Relaxed surfaces of GaTe (P63/mmc)

Miller indices refer to the conventional cell with roughly a = 4.1 Å, c = 17.6 Å. A slab's termination, or an adsorbate's site, needn't be the most stable one. Unless it was free, the lattice is the bulk crystal's, which may come from another functional.

A (0001) slab (4 Ga and 4 Te atoms), relaxed in r2SCAN:
8
Lattice="4.0946 0 0 -2.0473 3.546 0 0 0 27.9771" pbc="T T F"
Te 2.047 1.182 7.203
Ga 0 0 8.449
Ga 0 0 10.881
Te 2.047 1.182 12.129
Te 0 2.364 15.848
Ga 0 0 17.096
Ga 0 0 19.528
Te 0 2.364 20.774
